Relaxed structures: F-43m CdTe(111)B on Pnma BaI2(001)

8 cells of CdTe(111)B on 3 of BaI2(001), with [10-1] along [100]; the film is strained by −0.8% and −3.6% in the plane and +2.0% along its normal. The learned potential PET-MAD placed the film on the substrate, for up to three pairs of terminations. DFT then relaxed up to 6 Å on each side of the interface, with the rest of the substrate held and the rest of the film rigid, and the same atoms of each slab alone.

The interface (24 Ba, 48 Cd, 48 I and 48 Te atoms), relaxed in r2SCAN+rVV10:
168
Lattice="0 8.8954 0 -15.8553 0 0 0 0 56" pbc="T T F"
I -11.901 8.767 7.071
I -6.616 8.767 7.071
I -1.331 8.767 7.071
I -14.539 3.152 7.878
I -9.254 3.152 7.878
I -3.969 3.152 7.878
Ba -14.544 6.72 7.929
Ba -9.259 6.72 7.929
Ba -3.974 6.72 7.929
I -11.901 5.596 9.735
I -6.616 5.596 9.735
I -1.331 5.596 9.735
Ba -11.904 2.142 10.031
Ba -6.619 2.142 10.031
Ba -1.334 2.142 10.031
I -14.537 8.65 10.777
I -9.252 8.65 10.777
I -3.967 8.65 10.777
I -14.534 4.21 12.47
I -9.249 4.21 12.47
I -3.964 4.21 12.47
Ba -11.891 6.655 12.986
Ba -6.606 6.655 12.986
Ba -1.321 6.655 12.986
I -11.891 1.275 13.519
I -6.606 1.275 13.519
I -1.321 1.275 13.519
I -14.534 7.62 15.015
I -9.249 7.62 15.015
I -3.964 7.62 15.015
Ba -14.534 2.24 15.547
Ba -9.249 2.24 15.547
Ba -3.964 2.24 15.547
I -11.891 4.686 16.064
I -6.606 4.686 16.064
I -1.321 4.686 16.064
I -11.891 0.238 17.818
I -6.606 0.238 17.818
I -1.321 0.238 17.818
Ba -14.534 6.688 18.334
Ba -9.249 6.688 18.334
Ba -3.964 6.688 18.334
I -14.534 3.173 18.867
I -9.249 3.173 18.867
I -3.964 3.173 18.867
I -11.891 5.723 20.363
I -6.606 5.723 20.363
I -1.321 5.723 20.363
Ba -11.891 2.208 20.895
Ba -6.606 2.208 20.895
Ba -1.321 2.208 20.895
I -14.534 8.657 21.412
I -9.249 8.657 21.412
I -3.964 8.657 21.412
I -14.534 4.062 22.895
I -9.267 4.306 23.126
I -3.949 4.296 23.133
Ba -11.713 6.742 23.588
Ba -1.497 6.736 23.585
Ba -6.615 6.784 23.581
I -11.57 1.236 24.328
I -1.625 1.23 24.32
I -6.613 1.297 24.27
I -14.534 7.719 25.452
Ba -14.528 2.184 25.868
I -8.996 7.606 26.087
I -4.22 7.601 26.065
I -6.617 4.417 26.247
I -1.019 4.648 26.326
I -12.196 4.652 26.338
Ba -3.951 2.252 26.842
Ba -9.273 2.238 26.918
Cd -14.535 5.813 27.627
Cd -6.603 6.928 27.587
Te -10.73 0.069 29.448
Te -6.601 1.996 29.429
Te -14.526 2.334 29.413
Te -2.61 0.079 29.454
Te -10.397 4.358 29.623
Te -2.881 4.372 29.623
Te -14.553 6.625 30.168
Te -6.626 6.708 30.242
Cd -0.074 0.219 30.634
Cd -8.26 0.106 30.748
Cd -11.969 2.272 30.703
Cd -7.855 4.183 30.733
Cd -0.297 4.26 30.714
Cd -11.695 6.611 30.666
Cd -3.801 6.774 30.716
Cd -4.035 2.106 30.809
Te -11.966 2.204 33.511
Te -7.976 4.404 33.54
Te -0.081 4.406 33.525
Te -11.935 6.65 33.497
Te -4.009 6.659 33.533
Te -8.01 8.891 33.542
Te -0.065 8.888 33.471
Te -4.042 2.191 33.569
Cd -9.35 2.2 34.544
Cd -1.422 2.2 34.544
Cd -13.314 4.424 34.544
Cd -5.386 4.424 34.544
Cd -9.35 6.648 34.544
Cd -1.422 6.648 34.544
Cd -13.314 8.872 34.544
Cd -5.386 8.872 34.544
Te -9.317 2.201 37.362
Te -1.39 2.201 37.362
Te -13.281 4.425 37.362
Te -5.353 4.425 37.362
Te -9.317 6.649 37.362
Te -1.39 6.649 37.362
Te -13.281 8.873 37.362
Te -5.353 8.873 37.362
Cd -14.635 2.2 38.386
Cd -6.707 2.2 38.386
Cd -10.671 4.424 38.386
Cd -2.744 4.424 38.386
Cd -14.635 6.648 38.386
Cd -6.707 6.648 38.386
Cd -10.671 8.872 38.386
Cd -2.744 8.872 38.386
Te -14.602 2.201 41.204
Te -6.675 2.201 41.204
Te -10.639 4.425 41.204
Te -2.711 4.425 41.204
Te -14.602 6.649 41.204
Te -6.675 6.649 41.204
Te -10.639 8.873 41.204
Te -2.711 8.873 41.204
Cd -11.992 2.2 42.228
Cd -4.065 2.2 42.228
Cd -8.029 4.424 42.228
Cd -0.101 4.424 42.228
Cd -11.992 6.648 42.228
Cd -4.065 6.648 42.228
Cd -8.029 8.872 42.228
Cd -0.101 8.872 42.228
Te -11.96 2.201 45.046
Te -4.032 2.201 45.046
Te -7.996 4.425 45.046
Te -0.068 4.425 45.046
Te -11.96 6.649 45.046
Te -4.032 6.649 45.046
Te -7.996 8.873 45.046
Te -0.068 8.873 45.046
Cd -9.333 2.201 46.1
Cd -1.423 2.201 46.057
Cd -13.323 4.438 46.091
Cd -5.394 4.41 46.093
Cd -9.351 6.648 46.057
Cd -1.405 6.649 46.1
Cd -13.322 8.858 46.093
Cd -5.395 8.886 46.091
Cd -10.857 0.187 48.946
Te -5.601 0.309 48.902
Cd -14.472 2.21 48.939
Te -9.042 2.208 48.919
Te -1.459 2.209 48.895
Te -5.594 4.11 48.907
Cd -10.862 4.229 48.941
Cd -2.929 4.635 48.946
Te -13.528 4.757 48.902
Te -9.387 6.657 48.895
Cd -6.544 6.658 48.939
Te -1.114 6.656 48.919
Te -13.522 8.558 48.907
Cd -2.935 8.677 48.941

The strained slab of F-43m CdTe(111)B alone (48 Cd and 48 Te atoms), relaxed in r2SCAN+rVV10:
96
Lattice="0 8.8954 0 -15.8553 0 0 0 0 33.6" pbc="T T F"
Cd -13.16 8.876 6.698
Cd -5.239 8.877 6.681
Te -10.643 4.427 7.307
Te -2.711 4.432 7.313
Te -14.529 2.264 7.53
Te -6.6 2.264 7.536
Te -14.529 6.591 7.529
Te -6.599 6.592 7.536
Te -10.55 8.876 7.598
Te -2.632 8.881 7.596
Cd -8.267 4.429 8.641
Cd -0.333 4.429 8.647
Cd -11.84 2.332 8.688
Cd -3.913 2.337 8.69
Cd -11.84 6.523 8.687
Cd -3.91 6.529 8.69
Cd -15.759 8.874 8.7
Cd -7.823 8.875 8.71
Te -7.984 4.429 11.434
Te -0.056 4.429 11.438
Te -11.952 2.209 11.495
Te -4.024 2.21 11.496
Te -11.952 6.648 11.494
Te -4.024 6.648 11.496
Te -7.997 8.876 11.496
Te -0.069 8.876 11.49
Cd -9.347 2.205 12.494
Cd -1.419 2.205 12.494
Cd -13.31 4.429 12.494
Cd -5.383 4.429 12.494
Cd -9.347 6.652 12.494
Cd -1.419 6.652 12.494
Cd -13.31 8.876 12.494
Cd -5.383 8.876 12.494
Te -9.314 2.206 15.311
Te -1.386 2.206 15.311
Te -13.278 4.429 15.311
Te -5.35 4.429 15.311
Te -9.314 6.653 15.311
Te -1.386 6.653 15.311
Te -13.278 8.877 15.311
Te -5.35 8.877 15.311
Cd -14.632 2.205 16.336
Cd -6.704 2.205 16.336
Cd -10.668 4.429 16.336
Cd -2.74 4.429 16.336
Cd -14.632 6.652 16.336
Cd -6.704 6.652 16.336
Cd -10.668 8.876 16.336
Cd -2.74 8.876 16.336
Te -14.599 2.206 19.153
Te -6.671 2.206 19.153
Te -10.635 4.429 19.153
Te -2.708 4.429 19.153
Te -14.599 6.653 19.153
Te -6.671 6.653 19.153
Te -10.635 8.877 19.153
Te -2.708 8.877 19.153
Cd -11.989 2.205 20.178
Cd -4.061 2.205 20.178
Cd -8.025 4.429 20.178
Cd -0.098 4.429 20.178
Cd -11.989 6.652 20.178
Cd -4.061 6.652 20.178
Cd -8.025 8.876 20.178
Cd -0.098 8.876 20.178
Te -11.956 2.206 22.995
Te -4.029 2.206 22.995
Te -7.993 4.429 22.995
Te -0.065 4.429 22.995
Te -11.956 6.653 22.995
Te -4.029 6.653 22.995
Te -7.993 8.877 22.995
Te -0.065 8.877 22.995
Cd -9.329 2.205 24.049
Cd -1.42 2.205 24.007
Cd -13.319 4.442 24.041
Cd -5.391 4.415 24.043
Cd -9.347 6.653 24.007
Cd -1.402 6.653 24.049
Cd -13.319 8.862 24.043
Cd -5.392 8.89 24.041
Te -1.456 2.213 26.844
Te -9.383 6.661 26.844
Cd -10.853 0.191 26.896
Te -5.598 0.314 26.852
Cd -14.469 2.214 26.888
Te -9.039 2.213 26.869
Te -5.591 4.114 26.857
Cd -10.859 4.233 26.89
Cd -2.926 4.639 26.896
Te -13.525 4.761 26.852
Cd -6.541 6.662 26.888
Te -1.111 6.66 26.869
Te -13.519 8.562 26.857
Cd -2.931 8.681 26.89
